Relaxed structures: P2/c MgWO4(010) on I4/mmm Ba4As2O(101)

4 cells of MgWO4(010) on 2 of Ba4As2O(101), with [001] along [010]; the film is strained by +4.7% and −3.5% in the plane and +0.1% along its normal. The learned potential PET-MAD placed the film on the substrate, for up to three pairs of terminations. DFT then relaxed up to 6 Å on each side of the interface, with the rest of the substrate held and the rest of the film rigid, and the same atoms of each slab alone.

The interface (20 As, 40 Ba, 32 Mg, 138 O and 32 W atoms), relaxed in r2SCAN+rVV10:
262
Lattice="5.1361 0 0 0 17.9909 0 0 0 60.48" pbc="T T F"
Ba 2.559 1.163 6.997
Ba 5.127 10.158 6.997
Ba 5.133 6.144 7.785
Ba 2.565 15.14 7.785
As 2.563 4.04 7.912
As 5.132 13.035 7.912
As 2.559 8.78 8.649
As 5.127 17.775 8.649
Ba 5.13 2.876 9.891
Ba 2.562 11.871 9.891
O 5.132 5.985 10.351
O 2.564 14.981 10.351
Ba 2.564 5.905 10.546
Ba 5.132 14.901 10.546
Ba 5.129 8.682 11.294
Ba 2.561 17.678 11.294
As 2.568 2.888 12.322
As 0 11.883 12.322
Ba 0 5.132 12.99
Ba 2.568 14.127 12.99
As 2.568 7.376 13.659
As 0 16.371 13.659
Ba 0 1.505 14.589
Ba 2.568 10.5 14.589
O 0 4.399 15.451
Ba 2.568 4.399 15.451
Ba 0 13.394 15.451
O 2.568 13.394 15.451
Ba 0 7.293 16.313
Ba 2.568 16.288 16.313
As 2.568 1.422 17.244
As 0 10.417 17.244
Ba 0 3.666 17.913
Ba 2.568 12.661 17.913
As 2.568 5.909 18.581
As 0 14.905 18.581
Ba 0 0.038 19.512
Ba 2.568 9.034 19.512
O 0 2.933 20.374
Ba 2.568 2.933 20.374
Ba 0 11.928 20.374
O 2.568 11.928 20.374
Ba 0 5.827 21.236
Ba 2.568 14.822 21.236
As 0 8.951 22.166
As 2.568 17.946 22.166
Ba 0 2.199 22.835
Ba 2.568 11.195 22.835
As 2.568 4.443 23.503
As 0 13.439 23.503
Ba 2.568 7.568 24.434
Ba 0 16.563 24.434
Ba 5.016 10.506 25.219
O 0.142 1.125 25.292
Ba 2.703 1.495 25.253
O 2.444 10.111 25.259
Ba 5.128 4.481 26.252
Ba 2.585 13.548 26.261
As 4.83 7.556 27.295
As 2.927 16.564 27.328
Ba 0.394 0.777 27.78
Ba 2.197 9.857 27.752
As 2.654 3.174 28.101
As 5.065 12.197 28.087
Ba 2.317 6.303 29.343
Ba 0.217 15.218 29.518
Ba 4.569 9.58 30.007
Ba 3.151 0.532 30.152
O 1.823 8.705 30.372
O 0.941 17.538 30.498
O 3.513 16.02 31.893
O 2.979 2.78 32.145
O 5.065 5.022 32.092
O 3.388 7.182 32.096
O 0.013 13.909 32.124
O 3.266 11.618 32.156
Mg 1.685 8.421 32.329
O 4.427 0.499 32.432
Mg 1.01 17.548 32.443
O 4.955 9.432 32.45
Mg 1.593 12.747 32.62
Mg 1.436 3.916 32.757
W 4.24 6.125 33.235
W 4.186 15.024 33.172
W 3.81 1.84 33.406
W 4.065 10.636 33.417
O 0.681 7.123 33.627
O 2.607 14.059 33.62
O 2.151 0.717 33.707
O 0.296 2.679 33.725
O 2.654 5.112 33.683
O 0.565 16.093 33.66
O 2.491 9.584 33.77
O 0.544 11.602 33.779
O 3.158 16.082 34.823
O 0.066 5.109 34.882
O 3.23 7.106 34.917
O 0.035 14.065 34.897
O 2.979 2.622 35.003
O 3.145 11.6 34.976
O 4.913 0.626 35.05
O 5.083 9.607 35.069
W 1.637 6.137 35.302
W 1.583 15.094 35.278
W 1.369 1.481 35.385
W 1.526 10.549 35.383
Mg 4.127 3.878 36.221
Mg 4.151 12.856 36.226
Mg 4.079 17.25 36.235
Mg 4.13 8.317 36.27
O 2.346 4.958 36.444
O 0.831 7.262 36.431
O 2.354 13.951 36.417
O 0.808 16.233 36.421
O 2.256 0.409 36.482
O 0.737 2.78 36.46
O 2.333 9.424 36.502
O 0.821 11.766 36.492
O 4.865 0.431 37.87
O 3.382 2.742 37.869
O 4.865 4.929 37.87
O 3.382 7.24 37.869
O 4.865 9.427 37.87
O 3.382 11.738 37.869
O 4.865 13.925 37.87
O 3.382 16.235 37.869
Mg 1.553 3.833 38.104
Mg 1.553 8.331 38.104
Mg 1.553 12.828 38.104
Mg 1.553 17.326 38.104
W 4.12 1.585 39.015
W 4.12 6.082 39.015
W 4.12 10.58 39.015
W 4.12 15.078 39.015
O 2.518 0.588 39.382
O 0.589 2.583 39.386
O 2.518 5.085 39.382
O 0.589 7.08 39.386
O 2.518 9.583 39.382
O 0.589 11.578 39.386
O 2.518 14.081 39.382
O 0.589 16.076 39.386
O 5.085 0.587 40.623
O 3.157 2.581 40.622
O 5.085 5.085 40.623
O 3.157 7.079 40.622
O 5.085 9.583 40.623
O 3.157 11.576 40.622
O 5.085 14.081 40.623
O 3.157 16.074 40.622
W 1.552 1.586 40.991
W 1.552 6.084 40.991
W 1.552 10.582 40.991
W 1.552 15.079 40.991
Mg 4.121 3.834 41.902
Mg 4.121 8.332 41.902
Mg 4.121 12.829 41.902
Mg 4.121 17.327 41.902
O 2.296 0.431 42.136
O 0.814 2.741 42.139
O 2.296 4.929 42.136
O 0.814 7.239 42.139
O 2.296 9.427 42.136
O 0.814 11.736 42.139
O 2.296 13.925 42.136
O 0.814 16.234 42.139
O 4.865 0.431 43.525
O 3.382 2.742 43.525
O 4.865 4.929 43.525
O 3.382 7.24 43.525
O 4.865 9.427 43.525
O 3.382 11.738 43.525
O 4.865 13.925 43.525
O 3.382 16.235 43.525
Mg 1.553 3.833 43.76
Mg 1.553 8.331 43.76
Mg 1.553 12.828 43.76
Mg 1.553 17.326 43.76
W 4.12 1.585 44.671
W 4.12 6.082 44.671
W 4.12 10.58 44.671
W 4.12 15.078 44.671
O 2.518 0.588 45.038
O 0.589 2.583 45.042
O 2.518 5.085 45.038
O 0.589 7.08 45.042
O 2.518 9.583 45.038
O 0.589 11.578 45.042
O 2.518 14.081 45.038
O 0.589 16.076 45.042
O 5.085 0.587 46.279
O 3.157 2.581 46.278
O 5.085 5.085 46.279
O 3.157 7.079 46.278
O 5.085 9.583 46.279
O 3.157 11.576 46.278
O 5.085 14.081 46.279
O 3.157 16.074 46.278
W 1.552 1.586 46.647
W 1.552 6.084 46.647
W 1.552 10.582 46.647
W 1.552 15.079 46.647
Mg 4.121 3.834 47.558
Mg 4.121 8.332 47.558
Mg 4.121 12.829 47.558
Mg 4.121 17.327 47.558
O 2.296 0.431 47.792
O 0.814 2.741 47.795
O 2.296 4.929 47.792
O 0.814 7.239 47.795
O 2.296 9.427 47.792
O 0.814 11.736 47.795
O 2.296 13.925 47.792
O 0.814 16.234 47.795
O 4.886 0.425 49.175
O 3.358 2.749 49.175
O 4.886 4.923 49.175
O 3.358 7.247 49.175
O 4.886 9.421 49.175
O 3.358 11.745 49.175
O 4.886 13.918 49.175
O 3.358 16.242 49.175
Mg 1.553 3.834 49.441
Mg 1.553 8.331 49.441
Mg 1.553 12.829 49.441
Mg 1.553 17.327 49.441
W 4.12 1.586 50.294
W 4.12 6.083 50.294
W 4.12 10.581 50.294
W 4.12 15.079 50.294
O 2.554 0.587 50.712
O 0.547 2.589 50.716
O 2.554 5.085 50.712
O 0.547 7.087 50.716
O 2.554 9.583 50.712
O 0.547 11.585 50.716
O 2.554 14.08 50.712
O 0.547 16.082 50.716
O 5.133 0.579 51.924
O 3.102 2.597 51.923
O 5.133 5.076 51.924
O 3.102 7.094 51.923
O 5.133 9.574 51.924
O 3.102 11.592 51.923
O 5.133 14.072 51.924
O 3.102 16.09 51.923
W 1.551 1.587 52.398
W 1.551 6.084 52.398
W 1.551 10.582 52.398
W 1.551 15.08 52.398
Mg 4.119 3.835 52.977
Mg 4.119 8.332 52.977
Mg 4.119 12.83 52.977
Mg 4.119 17.328 52.977
O 2.459 0.489 53.464
O 0.648 2.686 53.467
O 2.459 4.987 53.464
O 0.648 7.184 53.467
O 2.459 9.485 53.464
O 0.648 11.681 53.467
O 2.459 13.982 53.464
O 0.648 16.179 53.467

The strained slab of P2/c MgWO4(010) alone (32 Mg, 128 O and 32 W atoms), relaxed in r2SCAN+rVV10:
192
Lattice="5.1361 0 0 0 17.9909 0 0 0 34.56" pbc="T T F"
O 5.037 0.488 6.64
O 3.239 2.681 6.64
O 5.037 4.985 6.64
O 3.239 7.178 6.64
O 5.037 9.484 6.64
O 3.239 11.676 6.64
O 5.037 13.981 6.64
O 3.239 16.174 6.64
Mg 1.571 3.833 7.114
Mg 1.571 8.331 7.114
Mg 1.571 12.829 7.114
Mg 1.571 17.326 7.114
W 4.137 1.584 7.713
W 4.138 6.082 7.713
W 4.138 10.579 7.714
W 4.137 15.077 7.714
O 2.582 0.573 8.18
O 0.556 2.598 8.18
O 2.583 5.07 8.18
O 0.557 7.095 8.18
O 2.582 9.568 8.18
O 0.556 11.593 8.18
O 2.582 14.066 8.18
O 0.556 16.091 8.18
O 5.13 0.588 9.395
O 3.14 2.585 9.395
O 5.13 5.085 9.395
O 3.14 7.083 9.395
O 5.13 9.583 9.395
O 3.14 11.581 9.395
O 5.13 14.081 9.395
O 3.14 16.078 9.395
W 1.567 1.588 9.805
W 1.567 6.086 9.805
W 1.567 10.583 9.805
W 1.567 15.081 9.805
Mg 4.134 3.837 10.671
Mg 4.134 8.335 10.671
Mg 4.134 12.832 10.671
Mg 4.134 17.33 10.671
O 2.328 0.426 10.926
O 0.804 2.748 10.926
O 2.328 4.924 10.926
O 0.804 7.245 10.926
O 2.328 9.421 10.926
O 0.804 11.743 10.926
O 2.328 13.919 10.926
O 0.804 16.241 10.926
O 4.877 0.434 12.319
O 3.393 2.745 12.319
O 4.877 4.932 12.319
O 3.393 7.242 12.319
O 4.877 9.429 12.319
O 3.393 11.74 12.319
O 4.877 13.927 12.319
O 3.393 16.238 12.319
Mg 1.565 3.836 12.554
Mg 1.565 8.333 12.554
Mg 1.565 12.831 12.554
Mg 1.565 17.329 12.554
W 4.132 1.587 13.465
W 4.132 6.085 13.465
W 4.132 10.583 13.465
W 4.132 15.08 13.465
O 2.529 0.59 13.832
O 0.601 2.585 13.836
O 2.529 5.088 13.832
O 0.601 7.083 13.836
O 2.529 9.586 13.832
O 0.601 11.58 13.836
O 2.529 14.083 13.832
O 0.601 16.078 13.836
O 5.096 0.59 15.072
O 3.169 2.583 15.072
O 5.096 5.088 15.072
O 3.169 7.081 15.072
O 5.096 9.585 15.072
O 3.169 11.579 15.072
O 5.096 14.083 15.072
O 3.169 16.076 15.072
W 1.563 1.589 15.44
W 1.563 6.086 15.44
W 1.563 10.584 15.44
W 1.563 15.082 15.44
Mg 4.133 3.836 16.352
Mg 4.133 8.334 16.352
Mg 4.133 12.832 16.352
Mg 4.133 17.329 16.352
O 2.307 0.434 16.586
O 0.826 2.743 16.589
O 2.307 4.932 16.586
O 0.826 7.241 16.589
O 2.307 9.429 16.586
O 0.826 11.739 16.589
O 2.307 13.927 16.586
O 0.826 16.237 16.589
O 4.877 0.434 17.975
O 3.393 2.745 17.975
O 4.877 4.932 17.975
O 3.393 7.242 17.975
O 4.877 9.429 17.975
O 3.393 11.74 17.975
O 4.877 13.927 17.975
O 3.393 16.238 17.975
Mg 1.565 3.836 18.21
Mg 1.565 8.333 18.21
Mg 1.565 12.831 18.21
Mg 1.565 17.329 18.21
W 4.132 1.587 19.121
W 4.132 6.085 19.121
W 4.132 10.583 19.121
W 4.132 15.08 19.121
O 2.529 0.59 19.488
O 0.601 2.585 19.492
O 2.529 5.088 19.488
O 0.601 7.083 19.492
O 2.529 9.586 19.488
O 0.601 11.58 19.492
O 2.529 14.083 19.488
O 0.601 16.078 19.492
O 5.096 0.59 20.728
O 3.169 2.583 20.728
O 5.096 5.088 20.728
O 3.169 7.081 20.728
O 5.096 9.585 20.728
O 3.169 11.579 20.728
O 5.096 14.083 20.728
O 3.169 16.076 20.728
W 1.563 1.589 21.096
W 1.563 6.086 21.096
W 1.563 10.584 21.096
W 1.563 15.082 21.096
Mg 4.133 3.836 22.008
Mg 4.133 8.334 22.008
Mg 4.133 12.832 22.008
Mg 4.133 17.329 22.008
O 2.307 0.434 22.242
O 0.826 2.743 22.245
O 2.307 4.932 22.242
O 0.826 7.241 22.245
O 2.307 9.429 22.242
O 0.826 11.739 22.245
O 2.307 13.927 22.242
O 0.826 16.237 22.245
O 4.898 0.428 23.625
O 3.369 2.752 23.625
O 4.898 4.926 23.625
O 3.369 7.25 23.625
O 4.898 9.423 23.625
O 3.369 11.747 23.625
O 4.898 13.921 23.625
O 3.369 16.245 23.625
Mg 1.564 3.836 23.891
Mg 1.564 8.334 23.891
Mg 1.564 12.832 23.891
Mg 1.564 17.329 23.891
W 4.131 1.588 24.744
W 4.131 6.086 24.744
W 4.131 10.584 24.744
W 4.131 15.081 24.744
O 2.565 0.59 25.162
O 0.559 2.592 25.166
O 2.565 5.088 25.162
O 0.559 7.089 25.166
O 2.565 9.585 25.162
O 0.559 11.587 25.166
O 2.565 14.083 25.162
O 0.559 16.085 25.166
O 0.008 0.581 26.374
O 3.114 2.599 26.373
O 0.008 5.079 26.374
O 3.114 7.097 26.373
O 0.008 9.577 26.374
O 3.114 11.595 26.373
O 0.008 14.074 26.374
O 3.114 16.092 26.373
W 1.562 1.589 26.848
W 1.562 6.087 26.848
W 1.562 10.585 26.848
W 1.562 15.082 26.848
Mg 4.13 3.837 27.427
Mg 4.13 8.335 27.427
Mg 4.13 12.833 27.427
Mg 4.13 17.33 27.427
O 2.471 0.492 27.914
O 0.659 2.688 27.917
O 2.471 4.989 27.914
O 0.659 7.186 27.917
O 2.471 9.487 27.914
O 0.659 11.684 27.917
O 2.471 13.985 27.914
O 0.659 16.181 27.917

The interface (20 As, 40 Ba, 32 Mg, 138 O and 32 W atoms), relaxed in r2SCAN+rVV10:
262
Lattice="5.1361 0 0 0 17.9909 0 0 0 60.48" pbc="T T F"
Ba 2.564 6.995 7.019
Ba 5.132 15.99 7.019
O 5.131 7.694 7.207
O 2.563 16.689 7.207
Ba 2.561 0.966 8.261
Ba 5.129 9.962 8.261
As 2.571 4.229 9.031
As 0.003 13.225 9.031
Ba 0.002 6.248 9.371
Ba 2.571 15.243 9.371
As 2.562 8.772 10.087
As 5.13 17.768 10.087
Ba 0 2.93 11.156
Ba 2.568 11.925 11.156
O 0 5.865 11.948
Ba 2.568 5.865 11.948
Ba 0 14.86 11.948
O 2.568 14.86 11.948
Ba 0 8.759 12.811
Ba 2.568 17.755 12.811
As 2.568 2.888 13.741
As 0 11.883 13.741
Ba 0 5.132 14.41
Ba 2.568 14.127 14.41
As 2.568 7.376 15.078
As 0 16.371 15.078
Ba 0 1.505 16.009
Ba 2.568 10.5 16.009
O 0 4.399 16.871
Ba 2.568 4.399 16.871
Ba 0 13.394 16.871
O 2.568 13.394 16.871
Ba 0 7.293 17.733
Ba 2.568 16.288 17.733
As 2.568 1.422 18.664
As 0 10.417 18.664
Ba 0 3.666 19.332
Ba 2.568 12.661 19.332
As 2.568 5.909 20
As 0 14.905 20
Ba 0 0.038 20.931
Ba 2.568 9.034 20.931
O 0 2.933 21.793
Ba 2.568 2.933 21.793
Ba 0 11.928 21.793
O 2.568 11.928 21.793
Ba 0 5.827 22.655
Ba 2.568 14.822 22.655
As 0 8.951 23.586
As 2.568 17.946 23.586
Ba 0 2.199 24.254
Ba 2.568 11.195 24.254
As 2.568 4.443 24.923
As 0 13.439 24.923
Ba 2.699 7.74 25.877
Ba 5.041 16.593 25.881
Ba 2.338 1.351 26.824
O 4.874 1.671 26.827
Ba 0.194 10.413 26.837
O 2.786 10.391 26.817
Ba 0.068 4.369 27.137
Ba 2.676 13.315 27.368
As 2.546 16.437 28.315
As 0.456 7.532 28.528
As 0.451 12.174 29.547
Ba 4.352 1.157 29.645
Ba 2.987 9.988 29.608
As 1.676 3.113 29.659
Ba 3.064 5.919 29.852
Ba 5.081 15.283 30.176
O 4.186 4.593 32.022
O 4.301 8.91 32.145
O 2.645 11.091 32.145
O 2.525 15.57 32.138
O 4.829 17.748 32.094
O 3.252 2.053 32.219
Mg 0.836 12.182 32.203
O 4.233 13.378 32.214
Mg 1.489 3.108 32.284
O 2.571 6.725 32.262
Mg 0.86 7.813 32.567
Mg 1.158 16.675 33.203
W 3.983 0.839 33.267
W 3.489 5.55 33.303
W 3.515 10.05 33.285
W 3.329 14.435 33.283
O 0.42 1.94 33.643
O 1.949 4.481 33.687
O 5.094 6.536 33.714
O 1.896 9.033 33.696
O 5.082 11.043 33.652
O 1.753 13.436 33.657
O 4.91 15.451 33.727
O 2.398 0 33.757
O 2.315 15.539 34.844
O 4.488 4.522 34.892
O 4.508 9.015 34.922
O 2.556 10.997 34.937
O 4.862 17.943 34.878
O 2.817 2.025 34.991
O 2.499 6.534 34.968
O 4.336 13.493 34.981
W 0.945 5.518 35.311
W 0.961 9.995 35.304
W 0.805 14.412 35.33
W 1.241 1.15 35.353
Mg 3.589 3.336 36.248
Mg 3.532 7.768 36.212
Mg 3.507 12.203 36.249
Mg 3.56 16.752 36.159
O 0.297 2.188 36.438
O 1.719 4.358 36.439
O 0.204 11.173 36.427
O 1.693 13.329 36.43
O 0.182 6.659 36.457
O 1.716 8.854 36.453
O 0.156 15.637 36.464
O 1.845 17.854 36.457
O 2.806 2.171 37.85
O 4.289 4.359 37.851
O 2.806 6.669 37.85
O 4.289 8.856 37.851
O 2.806 11.167 37.85
O 4.289 13.354 37.851
O 2.806 15.665 37.85
O 4.289 17.852 37.851
Mg 0.978 3.262 38.086
Mg 0.978 7.76 38.086
Mg 0.978 12.258 38.086
Mg 0.978 16.755 38.086
W 3.545 1.014 38.996
W 3.545 5.512 38.996
W 3.545 10.009 38.996
W 3.545 14.507 38.996
O 1.942 0.017 39.363
O 0.014 2.012 39.367
O 1.942 4.515 39.363
O 0.014 6.509 39.367
O 1.942 9.012 39.363
O 0.014 11.007 39.367
O 1.942 13.51 39.363
O 0.014 15.505 39.367
O 4.509 0.017 40.604
O 2.582 2.01 40.603
O 4.509 4.514 40.604
O 2.582 6.508 40.603
O 4.509 9.012 40.604
O 2.582 11.006 40.603
O 4.509 13.51 40.604
O 2.582 15.503 40.603
W 0.976 1.015 40.972
W 0.976 5.513 40.972
W 0.976 10.011 40.972
W 0.976 14.508 40.972
Mg 3.546 3.263 41.883
Mg 3.546 7.761 41.883
Mg 3.546 12.258 41.883
Mg 3.546 16.756 41.883
O 0.238 2.17 42.12
O 1.72 4.359 42.117
O 0.238 6.668 42.12
O 1.72 8.856 42.117
O 0.238 11.166 42.12
O 1.72 13.354 42.117
O 0.238 15.663 42.12
O 1.72 17.852 42.117
O 2.806 2.171 43.506
O 4.289 4.359 43.507
O 2.806 6.669 43.506
O 4.289 8.856 43.507
O 2.806 11.167 43.506
O 4.289 13.354 43.507
O 2.806 15.665 43.506
O 4.289 17.852 43.507
Mg 0.978 3.262 43.742
Mg 0.978 7.76 43.742
Mg 0.978 12.258 43.742
Mg 0.978 16.755 43.742
W 3.545 1.014 44.652
W 3.545 5.512 44.652
W 3.545 10.009 44.652
W 3.545 14.507 44.652
O 1.942 0.017 45.019
O 0.014 2.012 45.023
O 1.942 4.515 45.019
O 0.014 6.509 45.023
O 1.942 9.012 45.019
O 0.014 11.007 45.023
O 1.942 13.51 45.019
O 0.014 15.505 45.023
O 4.509 0.017 46.26
O 2.582 2.01 46.259
O 4.509 4.514 46.26
O 2.582 6.508 46.259
O 4.509 9.012 46.26
O 2.582 11.006 46.259
O 4.509 13.51 46.26
O 2.582 15.503 46.259
W 0.976 1.015 46.628
W 0.976 5.513 46.628
W 0.976 10.011 46.628
W 0.976 14.508 46.628
Mg 3.546 3.263 47.539
Mg 3.546 7.761 47.539
Mg 3.546 12.258 47.539
Mg 3.546 16.756 47.539
O 0.238 2.17 47.776
O 1.72 4.359 47.773
O 0.238 6.668 47.776
O 1.72 8.856 47.773
O 0.238 11.166 47.776
O 1.72 13.354 47.773
O 0.238 15.663 47.776
O 1.72 17.852 47.773
O 2.782 2.179 49.156
O 4.311 4.352 49.156
O 2.782 6.676 49.156
O 4.311 8.85 49.156
O 2.782 11.174 49.156
O 4.311 13.348 49.156
O 2.782 15.672 49.156
O 4.311 17.846 49.156
Mg 0.977 3.263 49.422
Mg 0.977 7.761 49.422
Mg 0.977 12.258 49.422
Mg 0.977 16.756 49.422
W 3.544 1.015 50.275
W 3.544 5.513 50.275
W 3.544 10.011 50.275
W 3.544 14.508 50.275
O 1.978 0.017 50.694
O 5.108 2.018 50.697
O 1.978 4.514 50.694
O 5.108 6.516 50.697
O 1.978 9.012 50.694
O 5.108 11.014 50.697
O 1.978 13.51 50.694
O 5.108 15.512 50.697
O 4.557 0.008 51.905
O 2.526 2.026 51.904
O 4.557 4.506 51.905
O 2.526 6.523 51.904
O 4.557 9.003 51.905
O 2.526 11.021 51.904
O 4.557 13.501 51.905
O 2.526 15.519 51.904
W 0.975 1.016 52.379
W 0.975 5.514 52.379
W 0.975 10.011 52.379
W 0.975 14.509 52.379
Mg 3.543 3.264 52.958
Mg 3.543 7.762 52.958
Mg 3.543 12.259 52.958
Mg 3.543 16.757 52.958
O 0.072 2.115 53.448
O 1.884 4.416 53.446
O 0.072 6.613 53.448
O 1.884 8.914 53.446
O 0.072 11.11 53.448
O 1.884 13.412 53.446
O 0.072 15.608 53.448
O 1.884 17.909 53.446
